Relaxed structures from a DFT study of these cases:
- an O vacancy with added N near the interface of amorphous HfO2 on amorphous In3GaZn2O8
- an O vacancy near the interface of amorphous HfO2 on amorphous In3GaZn2O8

They can include metastable forms and reference structures, such as a clean host or a free molecule. Learned potentials proposed many of the starting structures, and made any amorphous part.

A periodic cell (Ga10Hf40In30NO159Zn20, charge +3, net moment 2 μB), relaxed in r2SCAN:
260
Lattice="11 0 0 0 11 0 0 0 26.6804" pbc="T T T"
In 1.723 9.274 0.212
O 3.085 0.338 0.348
O 4.36 5.825 0.319
N 4.433 0.261 0.583
Ga 0.853 4.034 0.713
O 3.529 8.373 0.741
O 10.473 5.333 0.839
In 9.541 1.956 1.1
O 0.417 7.778 1.132
Zn 4.977 2.073 1.248
O 6.888 9.914 1.298
O 7.03 5.312 1.398
Zn 6.86 7.37 1.358
O 8.814 7.452 1.592
In 9.826 9.341 1.818
O 0.538 2.632 1.944
O 1.953 5.048 1.925
O 0.832 10.21 1.948
In 3.699 6.548 2.104
In 4.878 9.58 2.101
In 8.889 5.331 2.33
Zn 7.242 0.414 2.442
In 1.826 1.01 2.377
Ga 0.782 6.441 2.399
O 9.233 0.288 2.464
O 6.484 2.308 2.506
Zn 6.016 4.181 2.548
O 3.545 2.224 2.612
O 9.115 3.238 2.798
O 5.419 7.637 2.753
O 3.172 10.433 3.158
O 2.155 7.303 3.301
Zn 3.039 3.915 3.369
O 4.637 5.076 3.473
O 10.523 5.917 3.629
O 5.811 10.773 3.682
In 1.614 9.189 3.813
O 10.351 9.069 3.929
Zn 4.296 0.92 3.984
Zn 7.755 2.484 4.045
In 10.98 3.494 4.032
O 7.9 5.641 4.238
O 0.679 1.317 4.287
In 9.959 0.099 4.563
In 5.778 6.636 4.689
In 9.248 7.382 4.701
O 1.836 4.034 4.819
O 7.305 8.148 4.837
O 8.048 0.731 4.962
In 6.664 9.957 5.432
O 3.482 1.405 5.593
O 7.029 3.126 5.719
O 9.758 3.679 5.66
O 3.857 6.95 5.705
Ga 8.063 4.69 5.893
O 1.875 9.252 5.858
In 1.537 1.187 6.296
In 2.62 5.314 6.274
O 6.327 5.556 6.372
O 4.769 9.73 6.42
O 10.697 0.043 6.539
O 9.887 7.957 6.574
Ga 3.4 8.472 6.631
Zn 5.481 3.596 6.908
Ga 4.251 0.429 6.983
In 7.637 1.467 7.007
Zn 0.324 9.16 7.029
O 7.548 10.386 7.25
O 5.58 1.58 7.442
O 3.827 4.265 7.535
O 8.819 5.334 7.476
O 0.996 5.57 7.481
In 10.576 4.004 7.694
O 2.715 0.304 7.951
O 0.853 2.289 7.955
Ga 9.144 7.071 7.971
O 9.104 2.348 8.106
Zn 6.362 6.08 8.189
O 2.904 8.076 8.368
In 10.309 0.581 8.585
O 6.342 4.093 8.809
O 7.535 7.578 8.767
O 0.504 9.765 8.894
Zn 1.457 6.719 9.005
In 7.043 9.687 9.123
O 10.423 7.036 9.303
Zn 2.126 1.967 9.392
Zn 5.44 1.327 9.46
In 4.326 4.467 9.591
In 2.633 9.821 9.559
O 5 10.388 9.607
O 7.309 1.218 9.701
In 8.023 3.381 9.772
O 10.053 4.263 9.819
O 5.285 6.435 9.822
O 9.067 10.041 9.756
O 3.995 2.447 9.891
O 2.647 5.643 10.255
Ga 10.513 8.8 10.277
O 10.448 1.212 10.536
O 1.35 8.014 10.739
O 2.327 0.475 10.773
Ga 9.809 5.916 10.805
In 7.004 7.07 11.022
In 3.743 7.248 11.01
O 1.666 2.966 11.219
O 8.008 5.268 11.195
O 6.683 9.112 11.211
In 8.532 0.575 11.257
O 9.174 7.664 11.336
In 10.616 3.052 11.594
O 3.56 9.175 11.619
Ga 5.17 10.135 11.573
Zn 0.755 0.375 11.831
O 8.508 2.694 11.777
In 3.593 1.931 11.933
O 4.069 4.079 12.098
In 2.045 4.795 12.135
O 10.809 9.691 12.109
O 5.473 0.906 12.228
O 10.877 5.24 12.206
O 5.339 6.792 12.515
In 1.313 8.316 12.814
Zn 8.064 4.205 12.912
In 9.116 8.777 13.101
O 8.15 10.734 13.086
O 10.821 1.519 13.162
Ga 4.996 5.131 13.248
O 2.511 6.568 13.281
O 2.661 0.98 13.576
O 5.233 9.875 13.677
O 6.409 4.126 13.796
O 10.674 7.479 13.909
O 1.231 3.883 13.981
O 7.691 7.666 14.032
Zn 5.843 8.047 13.964
Hf 6.356 0.457 14.216
Zn 3.411 10.317 14.336
O 9.265 4.45 14.425
Hf 10.992 5.557 14.404
Zn 9.718 0.634 14.537
Hf 1.252 1.958 14.639
O 2.192 8.79 14.7
O 4.333 5.32 15.001
O 5.174 1.956 15.075
Hf 3.113 6.977 15.341
O 0.443 0.033 15.409
O 8.065 0.451 15.407
O 10.321 2.454 15.579
Zn 8.299 6.785 15.565
O 4.859 8.006 15.646
Hf 5.792 3.905 15.751
O 1.48 5.89 15.872
O 2.424 2.377 16.226
O 5.835 10.793 16.172
O 9.958 5.968 16.258
O 3.09 10.738 16.273
O 7.421 2.792 16.399
O 7.057 5.391 16.364
Hf 9.128 3.935 16.496
Hf 1.349 9.741 16.645
Hf 4.319 1.222 16.834
O 7.606 7.955 17.036
Hf 5.78 8.961 17.171
Hf 7.767 0.918 17.309
O 4.622 3.428 17.329
O 2.48 7.851 17.285
O 10.776 8.311 17.364
O 0.106 4.096 17.555
Hf 0.632 6.451 17.664
O 9.455 10.682 17.668
Hf 2.003 3.338 17.896
O 9.291 2.113 18.123
O 5.92 1.282 18.31
O 8.585 4.663 18.286
Hf 7.027 6.053 18.331
Hf 9.013 8.806 18.335
O 5.272 7.378 18.375
O 4.466 9.905 18.503
O 7.202 10.03 18.505
O 1.284 10.658 18.457
O 3.345 1.899 18.662
O 2.179 5.199 18.708
O 0.891 2.134 19.114
Hf 10.488 0.556 19.19
O 5.95 4.832 19.335
Hf 3.582 8.136 19.312
Hf 5.219 3.01 19.407
Hf 10.05 3.678 19.409
O 10.663 5.867 19.483
O 8.319 7.176 19.472
O 1.464 7.702 19.706
O 9.971 9.46 20.02
Hf 5.9 10.709 20.014
Hf 2.491 0.665 20.056
O 6.799 2.444 20.492
O 9.78 1.923 20.631
Hf 1.524 5.768 20.626
O 4.503 1.05 20.698
O 3.622 6.619 20.686
O 2.725 9.692 20.702
O 8.746 4.464 20.776
O 5.107 9.018 20.853
O 0.625 0.169 20.967
O 0.493 3.986 20.985
O 4.268 3.686 21.127
Hf 9.291 6.326 21.113
Hf 0.718 9.053 21.152
O 7.341 10.672 21.356
O 2.283 1.875 21.726
O 0.106 6.938 21.87
Hf 0.267 2.145 21.996
Hf 7.457 3.473 21.984
O 8.029 7.591 22.054
Hf 4.38 5.467 22.212
O 6.395 5.192 22.365
O 2.265 5.582 22.517
Hf 3.939 9.074 22.502
Hf 4.162 2.128 22.577
Hf 8.277 9.511 22.561
O 1.982 8.527 22.788
O 10.304 9.338 22.784
O 4.362 10.958 23.038
O 8.832 5.366 23.107
O 6.198 2.303 23.278
O 8.905 2.61 23.251
O 4.856 7.381 23.285
O 0.307 0.797 23.623
O 4.021 3.978 23.625
O 0.437 3.323 23.728
Hf 7.227 6.605 23.784
Hf 1.343 6.827 23.789
O 7.33 8.681 24.167
O 8.659 10.865 24.209
O 3.13 1.681 24.479
Hf 9.716 4.202 24.509
Hf 10.573 10.18 24.617
Hf 7.616 1.692 24.661
O 10.958 5.829 24.907
O 3.654 9.202 24.87
O 5.725 5.728 24.965
O 2.835 6.292 25.008
Hf 4.194 0.076 25.102
O 6.185 0.204 25.122
Hf 1.18 1.962 25.079
O 0.553 8.357 25.2
O 8.06 3.504 25.502
O 8.405 6.343 25.476
Hf 3.87 4.388 25.576
Hf 4.5 7.41 25.589
O 0.797 0.102 25.992
Hf 7.419 9.825 25.988
O 10.617 2.898 26.163
O 2.172 3.506 26.209
Zn 6.742 4.664 26.288
Hf 10.071 7.072 26.309
O 9.406 9.221 26.287
O 5.236 3.182 26.419
O 6.189 8.171 26.371
O 8.238 0.927 26.532

A periodic cell (Ga10Hf40In30NO159Zn20, charge -1), relaxed in r2SCAN:
260
Lattice="11 0 0 0 11 0 0 0 26.6804" pbc="T T T"
O 5.259 3.315 0.014
O 4.309 5.789 0.344
In 1.713 9.262 0.267
N 5.24 10.853 0.431
Ga 0.816 4.09 0.736
O 3.441 8.244 0.723
O 10.481 5.39 0.905
Zn 5.103 1.67 1.019
In 9.613 1.838 0.956
O 0.399 7.783 1.111
O 7 5.346 1.417
Zn 6.913 7.441 1.477
O 7.477 9.623 1.525
O 8.871 7.333 1.598
In 9.616 9.404 1.78
O 0.562 2.616 1.905
O 0.687 10.215 1.905
In 1.863 0.961 2.011
Zn 5.729 4.041 2.047
O 1.918 5.051 1.983
In 4.791 9.538 1.986
In 3.632 6.522 2.138
Zn 7.174 0.37 2.323
In 8.848 5.251 2.346
O 3.563 2.144 2.406
Ga 0.703 6.45 2.39
O 9.218 0.423 2.477
O 6.4 2.236 2.492
O 9.126 3.199 2.779
O 5.354 7.641 2.779
O 3.082 10.428 2.995
Zn 3.036 3.795 3.277
O 2.074 7.337 3.306
O 4.623 4.99 3.368
O 5.754 10.692 3.613
O 10.499 5.901 3.667
In 1.504 9.245 3.724
Zn 4.255 0.903 3.825
Zn 7.66 2.459 3.936
O 10.252 9.099 3.9
In 10.977 3.413 3.977
O 0.672 1.295 4.26
O 7.902 5.622 4.262
In 9.923 0.15 4.502
In 5.78 6.512 4.611
In 9.232 7.375 4.661
O 1.86 3.927 4.782
O 7.985 0.69 4.941
O 7.269 8.066 4.892
In 6.627 9.913 5.346
O 3.488 1.344 5.494
O 7.048 3.092 5.69
O 9.798 3.666 5.66
O 3.836 6.882 5.661
O 1.846 9.268 5.779
Ga 8.087 4.642 5.866
In 1.527 1.183 6.219
In 2.601 5.249 6.209
O 6.297 5.494 6.363
O 4.739 9.686 6.38
O 10.657 0.042 6.512
Ga 3.357 8.434 6.524
O 9.893 7.922 6.555
Ga 4.242 0.4 6.895
In 7.625 1.42 6.942
Zn 5.488 3.58 6.867
Zn 0.305 9.17 6.968
O 7.473 10.345 7.218
O 5.561 1.554 7.414
O 3.808 4.212 7.502
O 8.795 5.303 7.475
O 1.01 5.524 7.471
In 10.568 3.975 7.674
O 2.718 0.308 7.902
O 0.843 2.257 7.926
Ga 9.134 7.047 7.941
O 9.064 2.312 8.091
Zn 6.356 6.057 8.165
O 2.853 8.071 8.274
In 10.308 0.569 8.558
O 6.325 4.069 8.807
O 7.527 7.551 8.755
O 0.491 9.749 8.856
Zn 1.467 6.715 8.965
In 7.02 9.675 9.103
Zn 2.134 1.922 9.345
O 10.408 7.01 9.285
Zn 5.409 1.3 9.415
In 4.305 4.451 9.55
In 2.636 9.791 9.505
O 4.961 10.369 9.606
O 7.274 1.181 9.725
O 9.051 10.016 9.74
In 8.008 3.34 9.755
O 10.04 4.227 9.804
O 5.268 6.42 9.82
O 3.983 2.433 9.889
O 2.643 5.633 10.232
Ga 10.51 8.785 10.252
O 10.43 1.191 10.517
O 2.312 0.44 10.737
O 1.337 8.005 10.702
Ga 9.798 5.894 10.78
In 7.005 7.053 10.998
In 3.752 7.191 11.091
O 1.651 2.95 11.191
O 8.001 5.247 11.17
O 6.644 9.085 11.177
In 8.533 0.549 11.261
O 9.163 7.647 11.334
In 10.604 3.021 11.594
O 3.539 9.144 11.61
Ga 5.145 10.12 11.575
Zn 0.764 0.375 11.845
O 8.493 2.68 11.775
In 3.558 1.911 11.931
O 4.056 4.065 12.094
In 2.03 4.779 12.109
O 10.807 9.681 12.072
O 5.43 0.884 12.242
O 10.869 5.231 12.179
O 5.388 6.758 12.536
In 1.356 8.344 12.781
Zn 8.053 4.205 12.908
In 9.136 8.782 13.103
O 8.081 10.689 13.06
O 10.817 1.493 13.155
O 2.58 6.58 13.19
Ga 4.983 5.098 13.264
O 2.609 0.985 13.569
O 5.215 9.846 13.68
O 6.4 4.098 13.805
O 10.72 7.501 13.873
O 1.228 3.916 13.96
Zn 5.873 8.036 13.986
O 7.726 7.684 14.069
Hf 6.361 0.421 14.228
Zn 3.387 10.362 14.337
O 9.208 4.585 14.413
Hf 10.984 5.587 14.381
Zn 9.779 0.703 14.682
Hf 1.183 2.02 14.695
O 2.25 8.767 14.667
O 4.314 5.295 15
O 5.204 1.932 15.101
Hf 3.139 6.992 15.348
O 8.076 0.454 15.41
O 0.481 10.93 15.382
Zn 8.295 6.711 15.575
O 10.433 2.415 15.666
O 4.903 7.971 15.676
Hf 5.815 3.903 15.782
O 1.495 5.907 15.834
O 2.461 2.369 16.229
O 5.851 10.761 16.177
O 10.009 5.957 16.254
O 3.117 10.72 16.286
O 7.484 2.82 16.388
Hf 9.268 3.862 16.435
O 6.938 5.467 16.383
Hf 1.371 9.738 16.683
Hf 4.342 1.203 16.857
O 7.655 7.953 17.046
Hf 5.821 8.938 17.203
Hf 7.801 0.936 17.335
O 4.638 3.414 17.347
O 2.501 7.833 17.275
O 10.806 8.297 17.379
O 0.158 4.118 17.587
Hf 0.661 6.426 17.664
O 9.491 10.701 17.669
Hf 2.046 3.327 17.913
O 9.258 2.101 18.238
O 8.64 4.666 18.209
O 5.952 1.286 18.318
Hf 9.051 8.822 18.342
Hf 7.09 6.031 18.351
O 5.317 7.4 18.436
O 4.5 9.913 18.517
O 7.233 10.037 18.517
O 1.302 10.681 18.476
O 3.372 1.878 18.682
O 2.203 5.195 18.72
O 0.915 2.151 19.123
Hf 10.505 0.58 19.233
O 5.976 4.827 19.325
Hf 10.07 3.696 19.434
Hf 3.619 8.161 19.391
Hf 5.245 3.009 19.457
O 10.696 5.886 19.499
O 8.357 7.204 19.492
O 1.506 7.733 19.743
O 10.025 9.497 20.002
Hf 5.908 10.709 20.036
Hf 2.515 0.691 20.116
O 6.853 2.482 20.491
Hf 1.54 5.791 20.648
O 4.539 1.057 20.732
O 9.844 1.954 20.692
O 8.732 4.528 20.72
O 3.634 6.589 20.674
O 2.732 9.724 20.74
O 5.095 9.045 20.903
O 0.647 0.197 21.014
O 0.496 4.003 21.04
O 4.298 3.701 21.153
Hf 9.304 6.369 21.155
Hf 0.716 9.085 21.207
O 7.351 10.68 21.363
O 2.31 1.94 21.738
O 0.116 6.985 21.88
Hf 7.5 3.528 21.993
Hf 0.313 2.155 22.101
O 8.037 7.639 22.084
Hf 4.395 5.498 22.248
O 6.413 5.241 22.359
O 2.257 5.632 22.543
Hf 3.926 9.134 22.605
Hf 4.17 2.155 22.682
Hf 8.23 9.556 22.656
O 1.989 8.549 22.817
O 10.255 9.388 22.801
O 4.179 0.036 23.103
O 8.841 5.396 23.079
O 6.218 2.397 23.231
O 8.961 2.645 23.219
O 4.861 7.371 23.264
O 0.629 0.686 23.737
O 4.058 4.051 23.653
O 0.471 3.269 23.82
Hf 7.214 6.649 23.79
Hf 1.358 6.869 23.845
O 7.256 8.714 24.233
O 8.684 10.973 24.164
Hf 9.744 4.216 24.518
Hf 7.589 1.687 24.623
O 3.277 1.865 24.616
Hf 10.51 10.255 24.708
O 6.16 0.244 24.817
O 3.76 9.175 24.842
O 10.913 5.93 24.904
O 5.729 5.768 24.989
O 2.818 6.281 25.035
O 0.596 8.509 25.237
Hf 4.149 0.092 25.285
Hf 1.202 1.897 25.284
O 8.036 3.527 25.424
O 8.369 6.296 25.482
Hf 3.88 4.332 25.637
Hf 4.49 7.387 25.636
Hf 7.158 9.948 26.139
O 10.869 0.569 26.212
O 10.588 3.12 26.183
O 9.272 9.165 26.205
O 2.158 3.543 26.276
Zn 6.89 4.817 26.261
Hf 9.996 7.141 26.358
O 2.397 0.311 26.519
O 6.111 8.187 26.523
O 7.976 0.979 26.57

A periodic cell (Ga10Hf40In30NO159Zn20, net moment 1 μB), relaxed in r2SCAN:
260
Lattice="11 0 0 0 11 0 0 0 26.6804" pbc="T T T"
O 7.927 0.956 -0.001
O 4.344 5.746 0.324
In 1.728 9.244 0.277
N 4.874 0.083 0.566
Ga 0.848 4.076 0.745
O 3.481 8.25 0.725
O 10.511 5.388 0.915
In 9.634 1.831 0.961
Zn 5.013 1.935 1.08
O 0.411 7.775 1.127
O 6.998 5.315 1.435
Zn 6.905 7.402 1.422
O 7.397 9.649 1.44
O 8.858 7.349 1.597
In 9.622 9.386 1.806
O 0.57 2.612 1.915
O 0.713 10.199 1.929
O 1.939 5.043 1.997
In 4.865 9.517 1.998
In 1.866 0.953 2.054
In 3.662 6.507 2.103
Zn 7.196 0.441 2.194
In 8.879 5.264 2.337
O 3.536 2.194 2.447
Ga 0.736 6.454 2.411
O 9.221 0.392 2.486
O 6.394 2.291 2.532
Zn 5.928 4.138 2.48
O 9.13 3.196 2.767
O 5.386 7.617 2.766
O 3.128 10.419 3.002
Zn 3.013 3.821 3.334
O 2.124 7.328 3.304
O 4.591 5.038 3.484
O 5.823 10.726 3.565
O 10.514 5.903 3.67
Zn 4.298 0.902 3.812
In 1.559 9.231 3.76
O 10.282 9.083 3.907
Zn 7.737 2.404 3.967
In 10.975 3.414 3.979
O 0.696 1.294 4.245
O 7.892 5.63 4.234
In 9.963 0.128 4.522
In 5.767 6.591 4.672
In 9.241 7.372 4.679
O 1.843 3.909 4.844
O 7.284 8.098 4.891
O 8.037 0.697 4.974
In 6.658 9.956 5.339
O 3.521 1.381 5.463
O 7.05 3.089 5.676
O 9.789 3.671 5.651
O 3.858 6.903 5.738
Ga 8.079 4.648 5.845
O 1.869 9.193 5.822
In 1.556 1.302 6.211
In 2.613 5.261 6.241
O 6.307 5.489 6.35
O 4.753 9.714 6.356
O 10.716 0.082 6.521
O 9.89 7.976 6.551
Ga 3.396 8.45 6.609
Ga 4.256 0.431 6.873
Zn 5.488 3.581 6.858
In 7.634 1.441 6.977
Zn 0.314 9.203 6.981
O 7.479 10.364 7.221
O 5.569 1.57 7.417
O 8.801 5.356 7.431
O 3.812 4.202 7.511
O 1 5.576 7.459
In 10.554 4.02 7.677
O 2.716 0.357 7.851
O 0.858 2.328 7.925
Ga 9.129 7.098 7.934
O 9.086 2.337 8.097
Zn 6.434 6.041 8.153
O 2.96 8.096 8.408
In 10.338 0.598 8.567
O 7.531 7.586 8.748
O 6.355 4.055 8.787
O 0.524 9.761 8.874
Zn 1.41 6.718 8.987
In 7.035 9.704 9.111
O 10.391 7.042 9.278
Zn 5.419 1.32 9.428
Zn 2.104 2.044 9.385
In 2.644 9.931 9.474
In 4.346 4.448 9.559
O 4.938 10.397 9.594
O 7.288 1.178 9.714
O 9.077 10.043 9.734
In 8.025 3.353 9.771
O 10.036 4.265 9.801
O 5.324 6.4 9.76
O 3.99 2.447 9.897
O 2.671 5.647 10.192
Ga 10.518 8.802 10.273
O 10.448 1.237 10.518
O 2.293 0.521 10.738
In 3.749 7.349 10.718
O 1.306 7.933 10.736
Ga 9.788 5.928 10.785
In 6.988 7.073 11.037
O 6.598 9.095 11.147
O 1.649 3.017 11.18
O 7.99 5.273 11.167
In 8.561 0.577 11.262
O 9.15 7.679 11.332
In 10.613 3.064 11.63
O 3.493 9.173 11.576
Ga 5.116 10.143 11.576
O 8.498 2.705 11.78
Zn 0.762 0.393 11.865
In 3.555 1.952 11.95
O 4.046 4.091 12.083
In 2.04 4.851 12.084
O 10.819 9.694 12.068
O 5.421 0.906 12.225
O 10.867 5.267 12.172
O 5.243 6.821 12.459
In 1.354 8.343 12.798
Zn 8.085 4.249 12.914
O 8.052 10.683 13.027
In 9.12 8.797 13.113
O 10.793 1.504 13.159
Ga 4.977 5.156 13.221
O 2.282 6.497 13.417
O 2.59 0.995 13.562
O 5.183 9.863 13.653
O 6.404 4.165 13.758
O 1.206 3.903 13.932
O 10.675 7.563 13.923
Zn 5.81 8.036 13.944
O 7.666 7.649 13.989
Hf 6.354 0.422 14.206
O 9.258 4.632 14.397
Hf 0.062 5.645 14.384
Zn 3.37 10.378 14.351
Zn 9.774 0.718 14.701
Hf 1.171 2.041 14.691
O 2.247 8.779 14.698
O 4.327 5.318 14.975
O 5.209 1.951 15.057
O 8.068 0.42 15.392
Hf 3.112 6.968 15.376
O 0.472 10.939 15.376
Zn 8.3 6.725 15.516
O 10.421 2.42 15.684
Hf 5.833 3.914 15.73
O 4.88 7.983 15.655
O 1.513 5.843 15.936
O 2.464 2.413 16.214
O 5.828 10.773 16.155
O 7.501 2.813 16.34
O 10.019 5.985 16.257
O 3.098 10.758 16.296
Hf 9.264 3.9 16.405
O 6.977 5.455 16.355
Hf 1.359 9.744 16.661
Hf 4.341 1.243 16.823
O 7.644 7.957 17.01
Hf 5.806 8.94 17.175
Hf 7.79 0.934 17.313
O 4.694 3.418 17.319
O 2.504 7.839 17.307
O 10.802 8.307 17.378
O 0.109 4.108 17.608
O 9.483 10.692 17.65
Hf 0.632 6.436 17.693
Hf 1.989 3.328 17.906
O 8.617 4.644 18.209
O 5.942 1.285 18.298
O 9.213 2.067 18.284
Hf 7.076 6.024 18.325
Hf 9.031 8.817 18.316
O 5.306 7.386 18.402
O 4.491 9.896 18.514
O 7.221 10.036 18.501
O 1.283 10.671 18.471
O 3.355 1.907 18.659
O 2.181 5.17 18.742
O 0.878 2.13 19.121
Hf 10.472 0.557 19.237
O 5.981 4.827 19.341
Hf 3.594 8.14 19.337
Hf 5.237 3.01 19.423
Hf 10.03 3.667 19.436
O 10.666 5.86 19.517
O 8.345 7.188 19.468
O 1.465 7.702 19.728
O 9.995 9.484 19.996
Hf 5.902 10.701 20.021
Hf 2.5 0.665 20.059
O 6.81 2.43 20.51
Hf 1.52 5.768 20.65
O 4.511 1.034 20.701
O 9.819 1.932 20.729
O 8.702 4.49 20.741
O 3.618 6.59 20.655
O 2.721 9.693 20.707
O 5.101 9.037 20.895
O 0.643 0.173 21
O 0.482 3.982 21.041
O 4.279 3.687 21.123
Hf 9.288 6.339 21.131
Hf 0.705 9.067 21.176
O 7.342 10.663 21.37
O 2.302 1.911 21.697
O 0.092 6.972 21.888
Hf 7.487 3.455 22.002
Hf 0.327 2.135 22.076
O 8.022 7.606 22.073
Hf 4.4 5.485 22.199
O 6.412 5.176 22.384
O 2.264 5.627 22.538
Hf 4.149 2.135 22.629
Hf 3.917 9.118 22.562
Hf 8.221 9.52 22.636
O 1.964 8.553 22.798
O 10.228 9.404 22.791
O 4.236 0.013 23.086
O 8.858 5.362 23.089
O 6.184 2.322 23.276
O 8.877 2.596 23.31
O 4.821 7.36 23.257
O 4.042 4.04 23.608
O 0.606 0.664 23.725
O 0.426 3.24 23.811
Hf 7.255 6.574 23.793
Hf 1.354 6.866 23.82
O 7.293 8.636 24.237
O 8.593 10.899 24.273
O 3.186 1.823 24.524
Hf 9.72 4.196 24.545
Hf 7.508 1.705 24.72
Hf 10.516 10.241 24.685
O 3.716 9.175 24.835
O 10.939 5.898 24.904
O 6.108 0.167 25.042
O 5.752 5.784 24.988
O 2.809 6.288 25.04
Hf 4.075 0.103 25.234
O 0.598 8.497 25.235
Hf 1.166 1.894 25.27
O 8.051 3.503 25.522
O 8.405 6.267 25.497
Hf 3.864 4.325 25.577
Hf 4.484 7.383 25.589
Hf 7.336 9.827 26.034
O 10.826 0.566 26.196
O 10.608 3.127 26.202
O 9.324 9.132 26.222
O 5.311 3.185 26.343
O 2.183 3.501 26.282
Zn 6.76 4.702 26.31
Hf 10.046 7.095 26.352
O 2.354 0.295 26.505
O 6.078 8.253 26.51
